Relaxed structures from a DFT study of the aqueous equilibrium [TiO(C3H2O4)(H2O)3] ⇌ [Ti(C3H2O4)(OH)3(H2O)]⁻ + H⁺; ligand, in any protonation state: malonate

They can include metastable forms and fragments. Learned potentials proposed many of the starting structures.

A dissolved species (3 C, 8 H, 8 O and 1 Ti atoms, singlet), relaxed in B3LYP-D4 in a continuum of water:
20
pbc="F F F"
Ti -0.11 -0.929 0.304
O -1.542 0.043 -0.551
C -1.862 1.304 -0.673
O -2.775 1.67 -1.408
C -1.091 2.302 0.171
C 0.403 2.062 0.332
O 0.802 0.83 0.446
O 1.181 3.014 0.395
H -1.52 2.236 1.189
H -1.269 3.318 -0.198
O -0.513 -2.597 -0.273
O 0.938 -0.798 -1.69
O -0.758 -0.967 1.993
O 1.827 -1.611 0.952
H -1.077 -1.771 2.434
H 1.647 -0.136 -1.742
H -0.321 -3.1 -1.079
H 2.223 -2.334 0.437
H 1.309 -1.615 -2.061
H 2.509 -0.921 1.023

A dissolved species (3 C, 6 H, 7 O and 1 Ti atoms, singlet), relaxed in B3LYP-D4 in a continuum of water:
17
pbc="F F F"
Ti 0.583 -0.687 -0.49
O 0.387 1.095 0.217
C -0.429 1.675 1.065
O -0.22 2.805 1.488
C -1.676 0.906 1.464
C -1.538 -0.595 1.628
O -2.194 -1.212 2.456
O -0.708 -1.201 0.811
H -2.404 1.056 0.644
H -2.108 1.341 2.373
O 1.956 -1.721 0.041
O -0.33 -1.206 -1.949
O 1.983 0.367 -1.747
H 2.542 -2.241 -0.535
H 0.051 -1.348 -2.832
H 2.465 -0.17 -2.399
H 1.64 1.136 -2.233

A dissolved species (3 C, 10 H, 9 O and 1 Ti atoms, singlet), relaxed in B3LYP-D4 in a continuum of water:
23
pbc="F F F"
Ti -1.161 -1.567 -0.386
O 2.181 4.308 -1.067
C 1.856 3.299 -0.462
O 2.352 3.033 0.734
C 0.865 2.312 -1.059
C 0.533 1.059 -0.271
O -0.276 0.249 -0.823
O 1.044 0.86 0.862
H -0.074 2.856 -1.254
H 1.24 2.012 -2.05
O -1.401 -0.496 1.629
O -2.841 -0.952 -0.781
O -0.657 -2.205 -2.022
O 0.873 -1.86 0.479
O -1.597 -3.113 0.489
H 0.96 -2.5 1.204
H -0.546 -3.151 -2.205
H -0.616 0.05 1.825
H -3.404 -0.539 -0.107
H -1.481 -1.114 2.372
H 1.205 -1.006 0.833
H -1.02 -3.689 1.012
H 1.962 2.156 1.048

A dissolved species (3 C, 10 H, 9 O and 1 Ti atoms, singlet), relaxed in B3LYP-D4 in a continuum of water:
23
pbc="F F F"
Ti 0.303 -1.776 1.006
O -0.346 4.814 -0.552
C 0.174 3.715 -0.667
O 1.247 3.548 -1.422
C -0.399 2.496 0.035
C 0.38 1.194 -0.023
O -0.059 0.248 0.7
O 1.392 1.095 -0.766
H -1.393 2.304 -0.405
H -0.589 2.757 1.087
O -0.892 -1.697 -1.188
O 0.942 -1.717 2.523
O 0.42 -3.598 0.586
O -1.735 -1.873 1.655
O 2.031 -1.389 -0.179
H 1.529 2.582 -1.356
H -1.401 -0.885 -1.337
H -1.515 -2.42 -1.363
H 0.165 -3.895 -0.301
H -2.42 -1.679 0.993
H -1.971 -1.37 2.452
H 2.16 -1.992 -0.929
H 1.976 -0.462 -0.549

A dissolved species (3 C, 8 H, 8 O and 1 Ti atoms, singlet), relaxed in B3LYP-D4 in a continuum of water:
20
pbc="F F F"
Ti 0.336 -0.986 0.067
O -1.486 -0.276 -0.1
C -2.056 0.662 -0.799
O -3.173 1.102 -0.526
C -1.306 1.171 -2.022
C 0.205 1.31 -1.906
O 0.837 0.395 -1.232
O 0.79 2.234 -2.471
H -1.741 2.118 -2.357
H -1.481 0.423 -2.819
O -0.224 -1.851 1.931
O 0.325 -2.38 -0.786
O 0.671 0.948 1.676
O 2.372 -1.077 0.678
H -0.109 -1.364 2.764
H 0.024 -2.774 2.108
H 0.003 1.004 2.378
H 0.575 1.776 1.181
H 2.796 -1.939 0.825
H 2.64 -0.496 1.41

A dissolved species (3 C, 6 H, 7 O and 1 Ti atoms, singlet), relaxed in B3LYP-D4 in a continuum of water:
17
pbc="F F F"
Ti 1.1 -0.452 -0.017
O 0.533 1.391 0.271
C -0.553 1.949 0.729
O -0.654 3.166 0.869
C -1.729 1.037 1.045
C -1.426 -0.343 1.608
O -0.363 -0.955 1.159
O -2.183 -0.865 2.422
H -2.436 1.557 1.7
H -2.242 0.861 0.08
O 2.488 -0.633 0.822
O 1.641 0.23 -1.936
O 0.926 -2.326 -0.931
H 1.227 1.033 -2.296
H 1.774 -0.385 -2.677
H 0.186 -2.506 -1.538
H 1.712 -2.757 -1.308

A dissolved species (3 C, 10 H, 9 O and 1 Ti atoms, singlet), relaxed in B3LYP-D4 in a continuum of water:
23
pbc="F F F"
Ti 1.105 0.474 -0.766
O -0.357 -0.67 -1.242
C -1.648 -0.866 -1.184
O -2.423 -0.376 -2.001
C -2.174 -1.749 -0.058
C -1.097 -2.358 0.837
O -0.522 -1.567 1.667
O -0.814 -3.566 0.712
H -2.839 -1.111 0.547
H -2.793 -2.533 -0.516
O 2.199 0.279 -1.958
O 1.769 -0.95 0.611
O 0.104 2.152 -1.558
O -0.476 1.051 1.065
O 2.297 1.843 0.341
H 1.01 -1.287 1.18
H 2.522 -0.747 1.189
H -0.521 2.607 -0.967
H 0.614 2.84 -2.017
H -0.151 1.587 1.804
H -0.633 0.142 1.439
H 2.935 2.393 -0.144
H 1.893 2.412 1.017

A dissolved species (3 C, 8 H, 8 O and 1 Ti atoms, singlet), relaxed in B3LYP-D4 in a continuum of water:
20
pbc="F F F"
Ti -1.005 -0.977 0.298
O -1.198 0.897 -0.414
C -0.553 2.012 -0.379
O -0.972 3.054 -0.888
C 0.775 2.037 0.378
C 1.595 0.791 0.249
O 1.128 -0.348 0.221
O 2.891 1.001 0.188
H 0.521 2.124 1.451
H 1.363 2.918 0.101
O -0.231 -2.629 0.552
O -2.735 -1.479 -0.043
O -0.561 -1.304 -1.886
O -1.164 -0.399 2.03
H 3.374 0.152 0.14
H 0.73 -2.741 0.614
H -2.999 -1.842 -0.904
H 0.185 -1.896 -2.072
H -0.396 -0.498 -2.402
H -0.748 -0.874 2.766

A dissolved species with 12 outer waters (3 C, 32 H, 20 O and 1 Ti atoms, singlet), relaxed in B3LYP-D4 in a continuum of water:
56
pbc="F F F"
Ti -0.6 -0.034 0.259
O -2.189 0.788 -0.618
C -2.699 1.986 -0.578
O -3.722 2.283 -1.193
C -1.992 3.015 0.291
C -0.479 3.032 0.167
O 0.137 1.907 0.161
O 0.122 4.121 0.098
H -2.215 2.748 1.339
H -2.402 4.011 0.096
O -1.086 -1.738 -0.066
O 0.295 -0.019 -1.716
O -1.125 0.16 1.951
O 1.356 -0.612 0.87
H -1.312 -0.519 2.67
H 0.91 0.703 -2.012
H -1.266 -2.215 -0.934
H 1.73 -1.397 0.387
H 0.622 -0.856 -2.127
H 2.037 0.12 0.837
O 1.164 -2.392 -2.735
H 1.631 -2.709 -1.924
H 1.804 -2.437 -3.461
O 2.823 1.59 0.76
H 1.973 1.986 0.465
H 3.402 1.644 -0.016
O -2.372 -4.006 2.795
H -1.531 -4.126 2.299
H -2.405 -4.744 3.422
O -1.434 -1.613 3.883
H -1.855 -2.44 3.55
H -0.474 -1.819 3.885
O -1.54 -2.894 -2.393
H -2.031 -2.113 -2.747
H -0.619 -2.796 -2.717
O 1.233 -2.061 3.289
H 1.396 -1.425 2.558
H 2.079 -2.17 3.748
O 1.973 1.826 -2.725
H 2.192 2.643 -2.209
H 2.827 1.415 -2.924
O 0.053 -3.782 1.391
H -0.394 -3.049 0.903
H 0.495 -3.325 2.139
O 2.464 4.125 -1.314
H 3.219 4.022 -0.715
H 1.672 4.137 -0.723
O -2.962 -0.616 -2.958
H -2.724 -0.107 -2.152
H -2.65 -0.069 -3.695
O 2.146 -2.942 -0.26
H 3.027 -3.289 -0.056
H 1.511 -3.469 0.28
O -1.127 6.59 0.143
H -0.398 7.224 0.202
H -0.69 5.707 0.131

A dissolved species with 12 outer waters (3 C, 32 H, 20 O and 1 Ti atoms, singlet), relaxed in B3LYP-D4 in a continuum of water:
56
pbc="F F F"
Ti -0.109 -0.882 1.686
O -1.84 -0.004 1.641
C -2.257 1.176 1.995
O -3.438 1.513 1.874
C -1.242 2.13 2.596
C 0.142 2.122 1.966
O 0.633 0.993 1.597
O 0.769 3.188 1.851
H -1.101 1.809 3.645
H -1.648 3.146 2.607
O -0.584 -2.608 1.349
O -0.06 -0.604 -0.455
O 0.048 -0.866 3.525
O 1.875 -1.437 1.459
H -0.02 -1.697 4.022
H 0.402 0.189 -0.844
H 0.022 -3.298 1.011
H 2.049 -2.22 0.874
H 0.155 -1.39 -1.028
H 2.614 -0.768 1.408
O 2.511 0.473 4.209
H 2.975 0.502 3.349
H 1.661 0.033 4.005
O -1.212 0.485 -4.028
H -1.721 0.18 -3.233
H -0.698 1.244 -3.711
O -2.335 -3.12 -0.939
H -2.6 -2.225 -1.242
H -1.89 -2.953 -0.084
O -2.493 -0.437 -1.793
H -1.702 -0.379 -1.214
H -3.097 0.273 -1.471
O 1.007 1.573 -1.543
H 1.349 1.475 -2.444
H 1.738 1.974 -1.01
O -3.919 1.697 -0.857
H -4.789 1.993 -1.164
H -3.98 1.623 0.119
O 0.314 -1.731 -4.522
H 1.206 -1.462 -4.788
H -0.185 -0.885 -4.387
O 1.748 -3.672 0.033
H 2.397 -4.374 -0.119
H 1.343 -3.457 -0.842
O 2.84 2.62 0.206
H 2.15 2.936 0.85
H 3.39 3.389 -0.007
O 0.247 -2.771 -2.009
H 0.288 -2.455 -2.948
H -0.682 -3.043 -1.833
O 3.735 0.44 1.586
H 3.523 1.247 1.053
H 4.67 0.243 1.427
O -1.378 3.074 -1.079
H -0.633 2.469 -1.264
H -2.189 2.531 -1.081

A dissolved species with 12 outer waters (3 C, 32 H, 20 O and 1 Ti atoms, singlet), relaxed in B3LYP-D4 in a continuum of water:
56
pbc="F F F"
Ti -0.268 -0.772 -0.929
O -2.257 -0.535 -0.891
C -3.049 0.377 -1.358
O -4.132 0.65 -0.825
C -2.647 1.084 -2.642
C -1.17 1.369 -2.859
O -0.319 0.48 -2.461
O -0.823 2.401 -3.447
H -3.225 2.008 -2.751
H -2.949 0.408 -3.464
O -0.237 -1.389 1.04
O -0.12 -2.253 -1.628
O -0.569 1.524 0.208
O 1.763 -0.34 -0.744
H -0.068 -0.795 1.827
H 0.2 -2.267 1.226
H -1.082 1.551 1.044
H 0.346 1.813 0.426
H 2.296 -1.104 -0.363
H 1.99 0.501 -0.237
O 2.38 1.752 3.212
H 1.596 1.154 3.278
H 3.126 1.226 3.538
O -2.965 -2.542 1.002
H -2.14 -2.331 1.474
H -2.908 -1.935 0.235
O 0.129 0.126 3.195
H 0.025 -0.412 3.996
H -0.708 0.654 3.115
O 2.848 3.965 -1.114
H 3.794 4.123 -1.255
H 2.519 3.582 -1.971
O 1.943 2.831 -3.415
H 2.324 1.922 -3.395
H 0.968 2.688 -3.428
O 2.931 0.233 -3.241
H 3.89 0.179 -3.114
H 2.546 -0.023 -2.375
O -1.205 -4.471 -0.355
H -1.934 -4.017 0.114
H -0.853 -3.765 -0.944
O 0.854 -3.801 1.296
H 0.859 -4.239 2.161
H 0.137 -4.232 0.762
O 2.122 1.917 0.505
H 2.489 2.698 0.02
H 2.369 1.959 1.46
O -2.099 1.468 2.554
H -2.414 2.278 2.983
H -2.908 0.922 2.354
O -4.231 -0.042 1.854
H -3.922 -0.969 1.835
H -4.272 0.194 0.896
O 3.02 -2.47 0.159
H 2.323 -3.014 0.592
H 3.688 -2.316 0.845

A dissolved species with 12 outer waters (3 C, 32 H, 20 O and 1 Ti atoms, singlet), relaxed in B3LYP-D4 in a continuum of water:
56
pbc="F F F"
Ti -0.054 0.091 -0.513
O -1.964 0.616 -0.541
C -2.698 1.34 -1.316
O -3.935 1.328 -1.248
C -2.008 2.187 -2.373
C -0.574 2.616 -2.116
O 0.206 1.787 -1.501
O -0.175 3.712 -2.531
H -2.626 3.061 -2.611
H -1.978 1.558 -3.284
O -0.525 -1.149 1.074
O -0.013 -1.031 -1.728
O -0.064 1.724 1.508
O 1.931 -0.013 0.048
H -1.453 -1.13 1.448
H -0.286 -2.112 0.914
H -0.961 1.721 1.924
H 0.149 2.67 1.305
H 2.447 -0.862 -0.185
H 2.133 0.208 1.007
O 3.252 -2.16 -0.53
H 3.131 -2.756 0.241
H 2.74 -2.576 -1.266
O -3.019 -1.05 1.98
H -3.302 -1.698 2.642
H -3.597 -1.191 1.177
O -2.359 -2.632 -1.727
H -2.109 -3.407 -1.201
H -1.55 -2.076 -1.743
O -2.574 1.603 2.583
H -2.812 0.656 2.443
H -2.621 1.737 3.542
O 2.183 0.75 2.566
H 2.043 0.034 3.204
H 1.285 1.139 2.4
O -4.398 -1.325 -0.31
H -4.353 -0.391 -0.613
H -3.705 -1.785 -0.841
O 0.172 -3.645 0.586
H 1.059 -3.751 1.002
H 0.345 -3.663 -0.368
O 1.657 -2.993 -2.607
H 0.969 -2.331 -2.354
H 1.215 -3.855 -2.566
O 3.573 1.97 -1.175
H 2.99 1.295 -0.766
H 4.374 1.967 -0.63
O 2.174 4.375 -1.202
H 2.704 3.545 -1.184
H 1.403 4.157 -1.776
O 0.611 4.315 1.033
H 1.096 4.682 1.787
H 1.24 4.37 0.266
O 2.702 -3.748 1.714
H 2.781 -3.283 2.562
H 3.147 -4.6 1.848

A dissolved species (3 C, 5 H, 7 O and 1 Ti atoms, charge -1, singlet), relaxed in B3LYP-D4 in a continuum of water:
16
pbc="F F F"
Ti -0.569 -0.119 -1.078
O -0.095 2.881 1.76
C -0.142 1.746 1.275
O -0.439 1.531 0.032
C 0.121 0.527 2.147
C 0.978 -0.562 1.514
O 0.728 -0.87 0.282
O 1.85 -1.129 2.18
H 0.549 0.835 3.107
H -0.866 0.068 2.344
O -0.487 0.786 -2.717
O -2.101 -0.661 -0.782
O 0.237 -1.853 -2.111
H -1.265 0.844 -3.292
H 0.548 -1.712 -3.02
H 0.953 -2.312 -1.64

A dissolved species (3 C, 7 H, 8 O and 1 Ti atoms, charge -1, singlet), relaxed in B3LYP-D4 in a continuum of water:
19
pbc="F F F"
Ti 1.059 -0.211 -0.581
O -2.982 -1.047 0.229
C -1.97 -0.482 -0.208
O -0.778 -0.931 -0.012
C -2.115 0.783 -1.048
C -1.117 1.895 -0.751
O 0.123 1.556 -0.605
O -1.497 3.07 -0.685
H -3.138 1.168 -0.978
H -1.934 0.479 -2.096
O 2.81 0.427 -0.261
O 1.109 -0.605 -2.189
O 1.62 -2.152 0.244
O 0.94 0.297 1.98
H 3.01 0.732 0.637
H 0.905 -2.598 0.729
H 2.39 -2.156 0.835
H 1.521 -0.276 2.503
H 0.044 0.05 2.257

A dissolved species (3 C, 7 H, 8 O and 1 Ti atoms, charge -1, singlet), relaxed in B3LYP-D4 in a continuum of water:
19
pbc="F F F"
Ti 1.351 -1.251 1.086
O 0.016 0.074 -0.078
C -0.186 0.24 -1.337
O 0.419 -0.379 -2.229
C -1.21 1.296 -1.736
C -2.215 1.769 -0.7
O -3.206 2.408 -1.02
O -1.965 1.495 0.569
H -0.636 2.191 -2.041
H -1.754 0.967 -2.632
O 2.431 -2.314 2.132
O 1.968 0.387 1.739
O -0.278 -1.899 1.73
O 1.948 -1.833 -0.543
H -1.133 0.92 0.599
H 2.445 -2.314 3.102
H 1.581 1.182 1.342
H -1.083 -1.525 1.341
H 1.507 -1.414 -1.325

A dissolved species (3 C, 5 H, 7 O and 1 Ti atoms, charge -1, singlet), relaxed in B3LYP-D4 in a continuum of water:
16
pbc="F F F"
Ti -0.103 1.743 -0.535
O 2.369 -0.957 1.389
C 1.29 -0.522 0.993
O 1.17 0.653 0.446
C 0.018 -1.367 1.132
C -0.15 -2.314 -0.05
O -0.667 -1.829 -1.161
O 0.187 -3.488 0.014
H 0.11 -1.977 2.037
H -0.859 -0.71 1.208
O -1.238 0.674 -1.17
O 0.801 2.648 -1.88
O -0.892 2.961 0.621
H -0.913 -0.835 -1.128
H 0.693 2.429 -2.818
H -1.817 2.89 0.902

A dissolved species (3 C, 7 H, 8 O and 1 Ti atoms, charge -1, singlet), relaxed in B3LYP-D4 in a continuum of water:
19
pbc="F F F"
Ti 0.525 -0.813 0.722
O 0.026 1.171 0.498
C -0.888 1.783 -0.174
O -0.985 3.019 -0.197
C -1.9 0.932 -0.928
C -1.314 -0.252 -1.684
O -0.414 -0.951 -1.079
O -1.724 -0.526 -2.819
H -2.58 0.508 -0.166
H -2.494 1.557 -1.604
O 2.219 -0.029 -0.643
O 1.504 -0.235 2.195
O 1.386 -2.431 0.461
O -1.002 -1.373 1.594
H 2.075 -2.585 -0.203
H -1.103 -1.195 2.542
H 2.154 0.935 -0.738
H 1.407 0.677 2.508
H 3.107 -0.191 -0.286

A dissolved species (3 C, 5 H, 7 O and 1 Ti atoms, charge -1, singlet), relaxed in B3LYP-D4 in a continuum of water:
16
pbc="F F F"
Ti -1.221 0.204 0.402
O -0.366 -1.138 -0.817
C 0.815 -1.359 -1.294
O 1.068 -2.308 -2.042
C 1.899 -0.361 -0.92
C 1.837 0.15 0.509
O 0.668 0.469 0.982
O 2.868 0.282 1.172
H 2.89 -0.777 -1.132
H 1.75 0.517 -1.575
O -2.25 -1.132 1.142
O -1.618 1.551 1.591
O -2.012 0.966 -1.083
H -2.518 1.785 -0.963
H -1 2.079 2.117
H -2.808 -0.931 1.91

A dissolved species (3 C, 7 H, 8 O and 1 Ti atoms, charge -1, singlet), relaxed in B3LYP-D4 in a continuum of water:
19
pbc="F F F"
Ti -0.229 -2.016 0.661
O 1.862 0.032 -1.352
C 0.876 0.61 -0.864
O -0.018 0.033 -0.142
C 0.666 2.091 -1.158
C -0.233 2.893 -0.233
O -0.204 4.115 -0.214
O -1.082 2.223 0.528
H 1.636 2.599 -1.24
H 0.204 2.149 -2.161
O 1.295 -2.385 -0.284
O -0.485 -3.699 1.365
O -0.078 -1.116 2.291
O -1.856 -1.92 -0.253
H -0.89 1.238 0.403
H 1.681 -1.614 -0.772
H -1.223 -3.96 1.937
H 0.094 -0.163 2.25
H -2.016 -1.11 -0.762

A dissolved species (3 C, 9 H, 9 O and 1 Ti atoms, charge -1, singlet), relaxed in B3LYP-D4 in a continuum of water:
22
pbc="F F F"
Ti 1.226 0.202 0.863
O -2.505 -0.791 -0.388
C -1.853 -0.543 -1.446
O -1.18 -1.401 -2.082
C -1.807 0.912 -1.906
C -0.823 1.707 -1.051
O 0.195 1.043 -0.6
O -0.984 2.913 -0.852
H -1.454 0.977 -2.947
H -2.797 1.382 -1.837
O 0.904 -1.694 -0.348
O 1.332 1.793 1.792
O 2.857 0.256 0.018
O 1.659 -0.951 2.271
O -0.785 -0.28 1.601
H 0.166 -1.676 -1.009
H 0.736 -2.466 0.214
H 1.646 1.78 2.71
H 3.131 -0.488 -0.543
H 2.599 -1.162 2.387
H -0.779 -1.017 2.231
H -1.483 -0.495 0.923

A dissolved species with 12 outer waters (3 C, 31 H, 20 O and 1 Ti atoms, charge -1, singlet), relaxed in B3LYP-D4 in a continuum of water:
55
pbc="F F F"
Ti -0.214 0.001 0.563
O -0.712 1.989 0.377
C -1.512 2.651 -0.374
O -1.629 3.888 -0.296
C -2.381 1.892 -1.366
C -1.723 0.701 -2.035
O -0.939 -0.026 -1.337
O -1.98 0.436 -3.228
H -3.23 1.486 -0.784
H -2.79 2.579 -2.114
O 1.626 0.806 -0.552
O 0.606 0.479 2.151
O 0.607 -1.663 0.31
O -1.818 -0.594 1.223
H 1.489 -1.82 -0.115
H -1.814 -0.99 2.135
H 1.6 1.775 -0.588
H 0.552 1.381 2.56
H 2.482 0.57 -0.105
O -3.259 -2.281 -0.463
H -2.494 -2.72 -0.889
H -2.825 -1.645 0.15
O 2.743 -0.829 3.036
H 3.057 -0.441 3.866
H 1.931 -0.304 2.782
O 0.791 -2.933 2.743
H 1.528 -2.389 3.086
H 0.681 -2.576 1.828
O 0.492 2.898 3.383
H 0.262 3.661 2.793
H 1.353 3.126 3.764
O 2.008 -0.603 -3.013
H 1.749 -0.014 -2.275
H 1.165 -1.014 -3.324
O -0.373 -1.805 -3.846
H -0.979 -1.044 -3.694
H -0.516 -2.378 -3.06
O -0.779 -3.235 -1.466
H -0.274 -2.715 -0.79
H -0.498 -4.155 -1.351
O 3.875 -0.092 0.669
H 3.612 -0.338 1.593
H 4.692 0.424 0.741
O -0.228 4.992 1.765
H 0.547 5.428 1.381
H -0.711 4.599 0.992
O 2.994 -2.19 -0.94
H 3.502 -1.518 -0.438
H 2.733 -1.726 -1.769
O -1.54 -1.791 3.651
H -0.701 -2.262 3.407
H -2.187 -2.494 3.813
O -3.707 1.948 -4.755
H -3.09 1.411 -4.204
H -3.772 1.465 -5.592

A dissolved species with 12 outer waters (3 C, 31 H, 20 O and 1 Ti atoms, charge -1, singlet), relaxed in B3LYP-D4 in a continuum of water:
55
pbc="F F F"
Ti 0.086 -0.576 0.615
O -0.653 1.337 0.623
C -1.364 2.037 -0.173
O -1.319 3.288 -0.168
C -2.336 1.344 -1.11
C -1.915 -0.003 -1.669
O -1.182 -0.766 -0.944
O -2.323 -0.349 -2.791
H -3.244 1.152 -0.509
H -2.623 2.016 -1.926
O 1.362 0.4 -0.88
O 1.174 -0.025 2.033
O 1.009 -2.125 0.159
O -1.237 -1.351 1.699
H 1.733 -2.097 -0.507
H -0.949 -1.545 2.617
H 1.879 1.201 -0.588
H 1.014 0.841 2.492
H 1.998 -0.212 -1.323
O -2.721 -3.459 0.629
H -2.259 -2.701 1.05
H -2.05 -3.79 -0.005
O 2.822 2.479 -0.017
H 2.202 3.08 0.456
H 3.267 1.942 0.678
O -0.54 -4.006 -1.083
H 0.05 -3.37 -0.602
H -0.067 -4.851 -1.087
O 3.822 0.516 1.677
H 2.893 0.214 1.841
H 4.18 0.717 2.554
O 1.473 -2.136 -4.251
H 1.79 -2.889 -4.772
H 0.533 -2.365 -4.01
O -2.875 4.867 -1.814
H -2.686 5.773 -1.528
H -2.324 4.299 -1.225
O 0.852 2.332 3.353
H 0.886 3.025 2.65
H 1.636 2.489 3.9
O 0.223 -1.588 4.133
H 0.764 -1.071 3.492
H 0.649 -2.457 4.171
O 2.762 -1.665 -1.932
H 2.361 -1.884 -2.816
H 3.723 -1.735 -2.033
O 0.886 4.058 1.223
H 0.94 5.022 1.3
H 0.047 3.86 0.729
O -1.065 -2.747 -3.516
H -1.53 -1.916 -3.26
H -0.914 -3.222 -2.667
O -3.713 -0.138 1.922
H -4.303 -0.699 1.397
H -2.825 -0.553 1.815
